Relaxed structures from a DFT study of Au on Ir's site at the 1/2⟨110⟩ edge dislocation in Ir (Fm-3m)

They can include metastable forms and reference structures, such as a clean host or a free molecule. Learned potentials proposed many of the starting structures, and made any amorphous part.

The defect in the dipole's cell (AuIr743), relaxed in PBEsol with the first 502 atoms held:
744
Lattice="42.242 0 0 0.0701 26.5451 2.3458 0 0 9.383" pbc="T T T"
Ir 2.668 1.22 0.73
Ir 16.853 1.278 0.72
Ir 5.489 1.352 0.706
Ir 8.315 1.439 0.677
Ir 11.181 1.449 0.669
Ir 14.026 1.4 0.69
Ir 28.224 7.383 0.734
Ir 30.926 7.353 0.733
Ir 33.63 7.372 0.733
Ir 36.332 7.435 0.734
Ir 25.526 7.457 0.736
Ir 39.026 7.532 0.736
Ir 22.84 7.565 0.741
Ir 41.702 7.654 0.747
Ir 36.507 0.834 0.788
Ir 39.303 0.955 0.769
Ir 42.103 1.085 0.75
Ir 20.177 7.7 0.76
Ir 2.107 7.796 0.775
Ir 17.555 7.863 0.803
Ir 4.707 7.96 0.83
Ir 7.276 8.044 0.896
Ir 9.841 8.022 0.949
Ir 12.414 8.031 0.931
Ir 14.977 8.009 0.867
Ir 6.8 3.602 1.431
Ir 9.733 3.622 1.377
Ir 12.665 3.618 1.392
Ir 37.836 3.08 1.538
Ir 40.616 3.198 1.523
Ir 1.162 3.329 1.503
Ir 18.383 3.382 1.49
Ir 3.962 3.468 1.474
Ir 15.565 3.534 1.456
Ir 26.924 9.634 1.507
Ir 29.598 9.582 1.502
Ir 32.273 9.576 1.502
Ir 34.949 9.616 1.505
Ir 24.257 9.728 1.515
Ir 37.622 9.698 1.511
Ir 40.283 9.813 1.522
Ir 0.686 9.95 1.541
Ir 21.604 9.854 1.529
Ir 37.472 16.372 1.509
Ir 40.096 16.521 1.542
Ir 35.063 2.984 1.55
Ir 18.97 10.005 1.554
Ir 3.313 10.1 1.57
Ir 5.931 10.223 1.606
Ir 13.737 10.248 1.623
Ir 16.351 10.158 1.589
Ir 8.541 10.271 1.633
Ir 11.137 10.272 1.638
Ir 0.492 16.664 1.564
Ir 3.149 16.787 1.577
Ir 5.818 16.881 1.584
Ir 8.494 16.936 1.588
Ir 11.169 16.945 1.59
Ir 13.844 16.908 1.586
Ir 8.284 5.759 2.011
Ir 11.192 5.761 1.983
Ir 14.15 5.728 2.069
Ir 17.116 5.632 2.23
Ir 5.264 5.703 2.182
Ir 30.916 5.138 2.314
Ir 25.435 5.249 2.306
Ir 28.178 5.171 2.312
Ir 33.652 5.159 2.313
Ir 36.393 5.227 2.308
Ir 39.138 5.327 2.3
Ir 22.684 5.359 2.296
Ir 41.892 5.447 2.288
Ir 19.923 5.49 2.277
Ir 2.424 5.579 2.26
Ir 33.597 11.81 2.27
Ir 36.253 11.873 2.282
Ir 38.904 11.98 2.296
Ir 41.544 12.115 2.315
Ir 1.937 12.261 2.339
Ir 38.68 18.671 2.3
Ir 41.312 18.822 2.337
Ir 40.864 25.39 2.347
Ir 1.424 25.523 2.329
Ir 4.221 25.648 2.309
Ir 7.017 25.749 2.291
Ir 15.44 25.696 2.301
Ir 9.823 25.798 2.282
Ir 12.638 25.779 2.285
Ir 17.726 12.317 2.352
Ir 4.569 12.395 2.368
Ir 15.094 12.433 2.383
Ir 7.204 12.476 2.398
Ir 9.835 12.503 2.415
Ir 12.462 12.49 2.409
Ir 1.739 18.95 2.353
Ir 4.428 19.056 2.357
Ir 7.128 19.131 2.358
Ir 15.235 19.091 2.356
Ir 9.832 19.166 2.358
Ir 12.534 19.152 2.358
Ir 38.052 25.254 2.368
Ir 6.901 1.404 3.036
Ir 12.611 1.437 3.022
Ir 9.741 1.451 3.015
Ir 35.109 0.785 3.143
Ir 37.904 0.892 3.124
Ir 40.702 1.019 3.105
Ir 1.263 1.153 3.086
Ir 4.078 1.289 3.065
Ir 15.44 1.345 3.052
Ir 26.874 7.415 3.08
Ir 29.575 7.362 3.079
Ir 32.278 7.357 3.079
Ir 34.981 7.399 3.079
Ir 24.181 7.507 3.083
Ir 37.68 7.48 3.08
Ir 21.505 7.63 3.094
Ir 40.367 7.59 3.086
Ir 0.788 7.722 3.104
Ir 18.86 7.777 3.123
Ir 3.413 7.877 3.145
Ir 37.529 14.145 3.074
Ir 40.161 14.284 3.102
Ir 0.554 14.429 3.126
Ir 3.196 14.561 3.144
Ir 16.465 14.604 3.149
Ir 0.226 21.094 3.146
Ir 2.979 21.211 3.135
Ir 5.723 21.307 3.128
Ir 13.938 21.339 3.125
Ir 8.463 21.368 3.123
Ir 11.2 21.38 3.123
Ir 16.264 7.949 3.179
Ir 5.994 8.019 3.209
Ir 13.695 8.034 3.247
Ir 5.849 14.661 3.157
Ir 8.505 14.715 3.168
Ir 11.159 14.723 3.171
Ir 13.813 14.687 3.163
Ir 39.701 20.963 3.17
Ir 8.557 8.041 3.273
Ir 11.129 8.018 3.297
Ir 8.262 3.624 3.741
Ir 11.193 3.619 3.722
Ir 19.783 3.308 3.849
Ir 2.56 3.398 3.836
Ir 5.374 3.54 3.803
Ir 16.979 3.456 3.82
Ir 14.134 3.597 3.773
Ir 28.261 9.602 3.85
Ir 30.936 9.573 3.847
Ir 33.611 9.59 3.849
Ir 33.677 2.951 3.899
Ir 36.449 3.028 3.89
Ir 39.225 3.137 3.877
Ir 42.009 3.262 3.859
Ir 25.59 9.676 3.856
Ir 36.286 9.652 3.853
Ir 22.928 9.787 3.867
Ir 38.954 9.752 3.861
Ir 20.285 9.927 3.886
Ir 41.608 9.879 3.876
Ir 2.001 10.024 3.9
Ir 17.659 10.085 3.916
Ir 4.623 10.17 3.934
Ir 38.783 16.446 3.872
Ir 41.413 16.594 3.9
Ir 1.818 16.728 3.917
Ir 4.482 16.838 3.927
Ir 7.156 16.914 3.933
Ir 9.832 16.946 3.935
Ir 12.507 16.933 3.934
Ir 15.18 16.873 3.929
Ir 40.962 23.214 3.93
Ir 1.507 23.342 3.911
Ir 4.286 23.459 3.897
Ir 7.058 23.548 3.886
Ir 15.374 23.501 3.892
Ir 9.83 23.593 3.882
Ir 12.601 23.575 3.884
Ir 15.043 10.213 3.953
Ir 7.238 10.257 3.968
Ir 9.84 10.274 3.984
Ir 12.435 10.265 3.979
Ir 38.165 23.075 3.957
Ir 9.744 5.763 4.33
Ir 6.777 5.737 4.43
Ir 12.648 5.752 4.35
Ir 15.676 5.691 4.517
Ir 24.061 5.301 4.647
Ir 37.765 5.274 4.65
Ir 21.305 5.423 4.634
Ir 40.514 5.385 4.641
Ir 1.031 5.513 4.623
Ir 3.833 5.646 4.58
Ir 18.526 5.561 4.604
Ir 34.925 11.836 4.621
Ir 37.58 11.921 4.634
Ir 37.382 18.587 4.618
Ir 5.619 25.703 4.646
Ir 14.04 25.745 4.637
Ir 8.418 25.781 4.63
Ir 11.232 25.798 4.628
Ir 29.547 5.148 4.66
Ir 32.284 5.142 4.66
Ir 26.807 5.205 4.655
Ir 35.022 5.188 4.657
Ir 40.225 12.045 4.651
Ir 0.62 12.187 4.672
Ir 19.04 12.241 4.683
Ir 3.253 12.332 4.699
Ir 5.886 12.443 4.729
Ir 16.41 12.382 4.713
Ir 13.778 12.468 4.744
Ir 39.99 18.75 4.668
Ir 0.401 18.888 4.692
Ir 3.081 19.006 4.701
Ir 5.777 19.098 4.703
Ir 13.885 19.127 4.703
Ir 8.48 19.154 4.704
Ir 11.183 19.165 4.704
Ir 36.641 25.188 4.726
Ir 39.46 25.323 4.703
Ir 42.266 25.457 4.684
Ir 2.823 25.587 4.665
Ir 8.52 12.495 4.755
Ir 11.148 12.501 4.761
Ir 42.103 1.085 5.442
Ir 2.668 1.22 5.422
Ir 16.853 1.279 5.411
Ir 5.489 1.353 5.398
Ir 8.315 1.439 5.369
Ir 11.181 1.449 5.36
Ir 14.027 1.4 5.381
Ir 28.224 7.383 5.425
Ir 30.926 7.353 5.424
Ir 33.63 7.372 5.425
Ir 36.332 7.435 5.425
Ir 25.526 7.457 5.427
Ir 39.026 7.532 5.428
Ir 22.84 7.565 5.433
Ir 41.702 7.653 5.439
Ir 36.212 14.091 5.404
Ir 38.845 14.211 5.434
Ir 36.507 0.834 5.479
Ir 39.303 0.955 5.46
Ir 20.177 7.7 5.451
Ir 2.107 7.796 5.467
Ir 17.555 7.863 5.494
Ir 4.706 7.96 5.521
Ir 41.478 14.357 5.46
Ir 1.874 14.498 5.481
Ir 4.521 14.617 5.497
Ir 7.177 14.694 5.509
Ir 9.832 14.725 5.517
Ir 12.485 14.711 5.514
Ir 15.139 14.652 5.502
Ir 38.296 20.897 5.538
Ir 41.089 21.03 5.501
Ir 1.604 21.155 5.486
Ir 4.352 21.263 5.477
Ir 7.094 21.343 5.471
Ir 15.309 21.3 5.474
Ir 9.832 21.38 5.468
Ir 12.568 21.366 5.469
Ir 7.276 8.044 5.588
Ir 9.841 8.022 5.641
Ir 12.414 8.031 5.622
Ir 14.977 8.009 5.559
Ir 15.564 3.534 6.148
Ir 6.8 3.602 6.122
Ir 9.733 3.622 6.068
Ir 12.665 3.618 6.084
Ir 35.063 2.984 6.241
Ir 37.836 3.08 6.229
Ir 40.616 3.198 6.214
Ir 1.162 3.329 6.194
Ir 18.384 3.381 6.181
Ir 3.962 3.468 6.166
Ir 26.924 9.634 6.198
Ir 29.598 9.582 6.194
Ir 32.273 9.576 6.193
Ir 34.949 9.616 6.197
Ir 24.257 9.728 6.206
Ir 37.622 9.698 6.203
Ir 40.283 9.813 6.213
Ir 0.686 9.95 6.232
Ir 21.604 9.854 6.221
Ir 18.97 10.005 6.245
Ir 37.472 16.372 6.201
Ir 40.096 16.521 6.234
Ir 2.897 23.403 6.249
Ir 5.673 23.508 6.236
Ir 13.988 23.544 6.232
Ir 8.444 23.577 6.229
Ir 11.215 23.592 6.228
Ir 3.313 10.1 6.262
Ir 5.931 10.223 6.298
Ir 13.737 10.248 6.314
Ir 16.351 10.158 6.28
Ir 8.541 10.271 6.324
Ir 11.137 10.272 6.33
Ir 0.492 16.664 6.256
Ir 3.149 16.787 6.269
Ir 5.818 16.881 6.276
Ir 8.494 16.936 6.28
Ir 11.169 16.945 6.281
Ir 13.844 16.908 6.277
Ir 39.565 23.145 6.288
Ir 0.115 23.28 6.266
Ir 8.284 5.759 6.702
Ir 11.192 5.761 6.675
Ir 14.15 5.728 6.76
Ir 17.116 5.632 6.922
Ir 5.264 5.703 6.873
Ir 30.916 5.138 7.006
Ir 25.435 5.249 6.998
Ir 28.178 5.17 7.004
Ir 33.652 5.159 7.005
Ir 36.393 5.227 7
Ir 39.138 5.327 6.992
Ir 22.684 5.359 6.987
Ir 41.892 5.447 6.98
Ir 19.923 5.49 6.968
Ir 2.424 5.579 6.952
Ir 33.597 11.81 6.962
Ir 36.253 11.873 6.973
Ir 38.904 11.98 6.988
Ir 41.544 12.115 7.006
Ir 1.936 12.261 7.031
Ir 17.726 12.317 7.043
Ir 38.68 18.671 6.992
Ir 41.312 18.822 7.029
Ir 1.739 18.95 7.044
Ir 4.428 19.056 7.048
Ir 7.128 19.131 7.049
Ir 15.235 19.091 7.048
Ir 9.832 19.166 7.05
Ir 12.534 19.152 7.049
Ir 40.864 25.39 7.039
Ir 1.424 25.523 7.02
Ir 4.221 25.648 7.001
Ir 7.017 25.749 6.983
Ir 15.441 25.696 6.992
Ir 9.823 25.798 6.973
Ir 12.638 25.779 6.977
Ir 4.569 12.395 7.059
Ir 15.094 12.433 7.075
Ir 7.204 12.476 7.089
Ir 9.835 12.503 7.106
Ir 12.462 12.49 7.101
Ir 38.052 25.254 7.06
Ir 15.44 1.345 7.743
Ir 6.901 1.405 7.728
Ir 12.611 1.437 7.714
Ir 9.741 1.451 7.706
Ir 35.109 0.785 7.834
Ir 37.904 0.892 7.816
Ir 40.702 1.019 7.797
Ir 1.264 1.153 7.778
Ir 4.078 1.289 7.756
Ir 26.874 7.415 7.772
Ir 29.575 7.362 7.77
Ir 32.278 7.357 7.77
Ir 34.981 7.399 7.771
Ir 24.181 7.507 7.775
Ir 37.68 7.48 7.772
Ir 21.505 7.63 7.786
Ir 40.367 7.59 7.777
Ir 0.788 7.722 7.796
Ir 18.86 7.777 7.815
Ir 3.413 7.877 7.837
Ir 37.529 14.145 7.766
Ir 40.161 14.284 7.794
Ir 0.554 14.429 7.817
Ir 3.196 14.561 7.835
Ir 16.465 14.604 7.841
Ir 5.849 14.661 7.849
Ir 0.226 21.094 7.838
Ir 2.979 21.211 7.827
Ir 5.723 21.307 7.819
Ir 13.938 21.339 7.817
Ir 8.463 21.368 7.815
Ir 11.2 21.38 7.814
Ir 16.264 7.949 7.87
Ir 5.994 8.019 7.9
Ir 13.695 8.034 7.938
Ir 8.505 14.715 7.86
Ir 11.159 14.723 7.863
Ir 13.813 14.687 7.855
Ir 39.701 20.963 7.862
Ir 8.558 8.041 7.964
Ir 11.129 8.018 7.988
Ir 8.262 3.625 8.433
Ir 11.194 3.619 8.413
Ir 19.783 3.308 8.541
Ir 2.56 3.398 8.527
Ir 5.374 3.54 8.494
Ir 16.979 3.456 8.511
Ir 14.134 3.597 8.465
Ir 28.261 9.602 8.542
Ir 30.935 9.573 8.539
Ir 33.611 9.59 8.54
Ir 25.59 9.676 8.547
Ir 36.286 9.652 8.545
Ir 33.677 2.951 8.591
Ir 36.449 3.028 8.582
Ir 39.225 3.137 8.568
Ir 42.009 3.262 8.551
Ir 22.928 9.787 8.558
Ir 38.954 9.752 8.553
Ir 20.285 9.927 8.577
Ir 41.608 9.879 8.567
Ir 2.001 10.024 8.591
Ir 17.659 10.085 8.608
Ir 4.623 10.17 8.625
Ir 15.043 10.213 8.644
Ir 38.783 16.446 8.564
Ir 41.413 16.594 8.592
Ir 1.818 16.728 8.609
Ir 4.482 16.838 8.619
Ir 7.156 16.914 8.624
Ir 9.832 16.946 8.627
Ir 12.507 16.933 8.625
Ir 15.18 16.873 8.62
Ir 38.165 23.075 8.649
Ir 40.962 23.214 8.622
Ir 1.507 23.342 8.603
Ir 4.286 23.459 8.588
Ir 7.058 23.548 8.577
Ir 15.374 23.501 8.583
Ir 9.83 23.593 8.574
Ir 12.601 23.575 8.575
Ir 7.238 10.257 8.659
Ir 9.84 10.274 8.675
Ir 12.435 10.265 8.671
Ir 9.744 5.764 9.022
Ir 12.648 5.752 9.041
Ir 6.776 5.737 9.122
Ir 15.676 5.691 9.209
Ir 26.807 5.205 9.347
Ir 35.022 5.188 9.348
Ir 24.061 5.301 9.339
Ir 37.765 5.274 9.342
Ir 21.305 5.423 9.326
Ir 40.515 5.385 9.332
Ir 1.031 5.513 9.315
Ir 3.833 5.646 9.271
Ir 18.526 5.561 9.295
Ir 34.925 11.836 9.313
Ir 37.58 11.921 9.326
Ir 40.225 12.045 9.342
Ir 37.382 18.586 9.31
Ir 5.619 25.703 9.337
Ir 14.04 25.745 9.329
Ir 8.418 25.781 9.322
Ir 11.232 25.798 9.319
Ir 29.547 5.148 9.351
Ir 32.284 5.142 9.352
Ir 0.62 12.187 9.363
Ir 19.04 12.241 9.374
Ir 3.253 12.332 9.39
Ir 5.886 12.443 9.421
Ir 16.41 12.382 9.404
Ir 8.52 12.495 9.446
Ir 13.777 12.468 9.436
Ir 39.99 18.75 9.36
Ir 0.401 18.888 9.384
Ir 3.081 19.006 9.393
Ir 5.777 19.098 9.395
Ir 13.885 19.127 9.395
Ir 8.48 19.154 9.395
Ir 11.183 19.165 9.395
Ir 36.641 25.188 9.417
Ir 39.46 25.323 9.395
Ir 42.266 25.457 9.375
Ir 2.823 25.587 9.356
Ir 11.148 12.501 9.452
Ir 36.212 14.091 10.096
Ir 38.845 14.211 10.126
Ir 41.478 14.357 10.152
Ir 1.874 14.498 10.172
Ir 4.521 14.617 10.188
Ir 7.177 14.694 10.201
Ir 9.832 14.725 10.209
Ir 12.485 14.711 10.206
Ir 15.139 14.652 10.194
Ir 38.296 20.897 10.23
Ir 41.089 21.03 10.192
Ir 1.604 21.155 10.178
Ir 4.352 21.263 10.168
Ir 7.094 21.343 10.162
Ir 15.309 21.3 10.166
Ir 9.832 21.38 10.16
Ir 12.568 21.366 10.161
Ir 2.897 23.403 10.941
Ir 5.673 23.508 10.928
Ir 13.988 23.544 10.924
Ir 8.444 23.577 10.92
Ir 11.215 23.592 10.92
Ir 39.565 23.145 10.979
Ir 0.115 23.28 10.957
Ir 19.674 1.135 0.742
Ir 30.898 0.722 0.81
Ir 28.088 0.754 0.801
Ir 33.714 0.757 0.806
Ir 25.291 0.852 0.782
Ir 22.489 0.987 0.76
Ir 26.748 2.999 1.545
Ir 23.972 3.105 1.532
Ir 21.182 3.238 1.515
Ir 32.248 16.246 1.453
Ir 27.048 16.297 1.475
Ir 29.651 16.254 1.454
Ir 34.855 16.271 1.474
Ir 24.428 16.399 1.512
Ir 21.808 16.564 1.546
Ir 29.52 2.936 1.554
Ir 32.294 2.936 1.556
Ir 19.17 16.709 1.567
Ir 16.512 16.826 1.579
Ir 30.957 18.496 2.137
Ir 28.383 18.511 2.17
Ir 33.527 18.47 2.176
Ir 36.093 18.518 2.24
Ir 28.288 11.823 2.271
Ir 30.942 11.794 2.265
Ir 25.635 11.897 2.285
Ir 22.988 12.016 2.301
Ir 20.354 12.162 2.323
Ir 25.81 18.512 2.268
Ir 23.234 18.721 2.304
Ir 20.591 18.864 2.34
Ir 21.043 25.438 2.34
Ir 18.24 25.575 2.32
Ir 17.922 18.992 2.353
Ir 26.7 25.126 2.382
Ir 29.554 25.086 2.428
Ir 32.416 25.088 2.425
Ir 35.238 25.138 2.397
Ir 23.866 25.284 2.36
Ir 29.634 14.025 3.024
Ir 32.261 14.019 3.024
Ir 27.002 14.072 3.046
Ir 34.894 14.053 3.044
Ir 26.689 0.792 3.14
Ir 23.891 0.917 3.116
Ir 21.081 1.062 3.097
Ir 18.266 1.206 3.077
Ir 24.369 14.174 3.079
Ir 21.74 14.329 3.108
Ir 19.107 14.477 3.131
Ir 19.423 21.14 3.14
Ir 16.677 21.254 3.131
Ir 29.49 0.729 3.153
Ir 32.312 0.736 3.157
Ir 24.93 20.844 3.224
Ir 36.88 20.834 3.233
Ir 22.177 21.006 3.163
Ir 33.895 20.769 3.4
Ir 28.154 20.766 3.487
Ir 30.996 20.753 3.463
Ir 30.95 16.247 3.798
Ir 33.551 16.25 3.807
Ir 25.74 16.336 3.84
Ir 28.353 16.265 3.808
Ir 36.163 16.313 3.836
Ir 30.904 2.926 3.899
Ir 25.362 3.047 3.885
Ir 28.133 2.961 3.897
Ir 22.579 3.169 3.869
Ir 23.121 16.485 3.877
Ir 20.491 16.638 3.904
Ir 17.843 16.771 3.919
Ir 20.937 23.261 3.922
Ir 18.15 23.392 3.905
Ir 26.575 22.912 3.962
Ir 35.346 22.941 3.997
Ir 23.736 23.113 3.95
Ir 29.567 22.919 4.072
Ir 32.44 22.907 4.055
Ir 29.668 18.503 4.495
Ir 32.245 18.483 4.495
Ir 29.615 11.803 4.612
Ir 32.269 11.797 4.612
Ir 26.961 11.854 4.623
Ir 24.31 11.952 4.638
Ir 27.105 18.501 4.554
Ir 34.809 18.479 4.553
Ir 24.531 18.62 4.626
Ir 21.67 12.086 4.657
Ir 21.914 18.791 4.673
Ir 19.259 18.931 4.693
Ir 16.579 19.046 4.7
Ir 28.108 25.088 4.749
Ir 25.29 25.202 4.712
Ir 22.45 25.364 4.697
Ir 19.641 25.507 4.675
Ir 16.84 25.639 4.656
Ir 30.99 25.086 4.782
Ir 33.828 25.1 4.758
Ir 19.675 1.133 5.433
Ir 28.319 14.042 5.378
Ir 30.947 14.016 5.368
Ir 33.576 14.028 5.378
Ir 25.685 14.121 5.405
Ir 23.054 14.251 5.44
Ir 30.9 0.723 5.502
Ir 28.089 0.755 5.492
Ir 33.715 0.756 5.498
Ir 25.29 0.853 5.472
Ir 22.487 0.99 5.452
Ir 20.424 14.403 5.466
Ir 17.787 14.545 5.486
Ir 23.56 20.932 5.511
Ir 20.794 21.074 5.491
Ir 18.053 21.2 5.481
Ir 26.489 20.803 5.657
Ir 35.388 20.796 5.664
Ir 29.588 20.769 5.806
Ir 32.441 20.753 5.79
Ir 29.654 16.25 6.145
Ir 32.249 16.243 6.144
Ir 29.519 2.936 6.245
Ir 32.291 2.933 6.246
Ir 26.749 2.998 6.238
Ir 23.972 3.105 6.223
Ir 21.183 3.237 6.206
Ir 27.048 16.289 6.168
Ir 34.856 16.27 6.165
Ir 24.432 16.404 6.206
Ir 21.808 16.564 6.237
Ir 16.761 23.45 6.243
Ir 19.17 16.709 6.259
Ir 16.512 16.826 6.27
Ir 25.148 23.022 6.303
Ir 36.761 23.005 6.32
Ir 22.332 23.191 6.281
Ir 19.543 23.329 6.259
Ir 28.034 22.885 6.369
Ir 31.016 22.916 6.415
Ir 33.896 22.912 6.376
Ir 30.959 18.495 6.83
Ir 25.818 18.541 6.94
Ir 28.385 18.487 6.865
Ir 33.528 18.468 6.868
Ir 36.093 18.518 6.931
Ir 28.289 11.823 6.963
Ir 30.943 11.793 6.956
Ir 25.635 11.896 6.976
Ir 22.988 12.016 6.992
Ir 20.355 12.163 7.014
Ir 23.23 18.716 7
Ir 20.591 18.865 7.031
Ir 17.922 18.992 7.043
Ir 23.865 25.283 7.05
Ir 21.046 25.436 7.03
Ir 18.24 25.575 7.012
Ir 26.7 25.135 7.077
Ir 29.536 25.072 7.108
Ir 32.415 25.087 7.117
Ir 35.237 25.137 7.088
Ir 29.632 14.028 7.717
Ir 32.26 14.018 7.716
Ir 27.001 14.07 7.737
Ir 34.894 14.053 7.735
Ir 29.492 0.732 7.844
Ir 32.311 0.734 7.847
Ir 26.689 0.793 7.829
Ir 23.889 0.92 7.808
Ir 21.081 1.062 7.788
Ir 18.265 1.206 7.768
Ir 24.369 14.173 7.77
Ir 21.74 14.33 7.8
Ir 19.107 14.476 7.822
Ir 22.173 21.007 7.843
Ir 19.421 21.139 7.829
Ir 16.676 21.254 7.823
Ir 24.913 20.836 7.855
Ir 36.877 20.834 7.927
Ir 28.136 20.777 8.093
Ir 30.996 20.76 8.142
Ir 33.898 20.767 8.087
Ir 30.951 16.248 8.489
Ir 25.736 16.33 8.529
Ir 28.353 16.26 8.499
Ir 33.55 16.25 8.499
Ir 36.163 16.312 8.528
Ir 30.906 2.927 8.592
Ir 25.362 3.047 8.577
Ir 28.134 2.96 8.589
Ir 22.578 3.17 8.562
Ir 23.121 16.485 8.567
Ir 20.49 16.638 8.595
Ir 17.843 16.771 8.611
Ir 26.58 22.964 8.645
Ir 23.754 23.106 8.645
Ir 20.935 23.26 8.613
Ir 18.15 23.392 8.596
Ir 35.343 22.942 8.688
Ir 29.532 22.908 8.752
Ir 32.45 22.907 8.752
Ir 27.11 18.465 9.234
Ir 29.666 18.511 9.18
Ir 32.245 18.486 9.186
Ir 34.81 18.479 9.245
Ir 29.615 11.804 9.304
Ir 32.268 11.797 9.304
Ir 26.961 11.853 9.315
Ir 24.31 11.952 9.329
Ir 21.67 12.086 9.348
Ir 24.532 18.624 9.317
Ir 16.839 25.639 9.348
Ir 21.915 18.794 9.364
Ir 19.259 18.93 9.384
Ir 16.58 19.047 9.392
Ir 28.113 25.088 9.446
Ir 33.828 25.101 9.45
Ir 25.285 25.203 9.407
Ir 22.451 25.362 9.385
Ir 19.642 25.506 9.366
Ir 30.981 25.081 9.461
Ir 28.319 14.042 10.07
Ir 30.947 14.019 10.059
Ir 33.576 14.029 10.069
Ir 25.685 14.117 10.101
Ir 23.054 14.249 10.131
Ir 20.424 14.404 10.157
Ir 17.787 14.545 10.178
Ir 23.508 20.919 10.197
Ir 20.784 21.074 10.183
Ir 18.054 21.2 10.173
Au 26.517 20.821 10.353
Ir 35.382 20.797 10.358
Ir 29.624 20.758 10.493
Ir 32.449 20.76 10.48
Ir 16.761 23.45 10.935
Ir 25.112 23.047 11.011
Ir 36.76 23.004 11.011
Ir 22.332 23.188 10.969
Ir 19.543 23.33 10.951
Ir 28.152 22.934 11.101
Ir 31.002 22.917 11.097
Ir 33.9 22.915 11.072
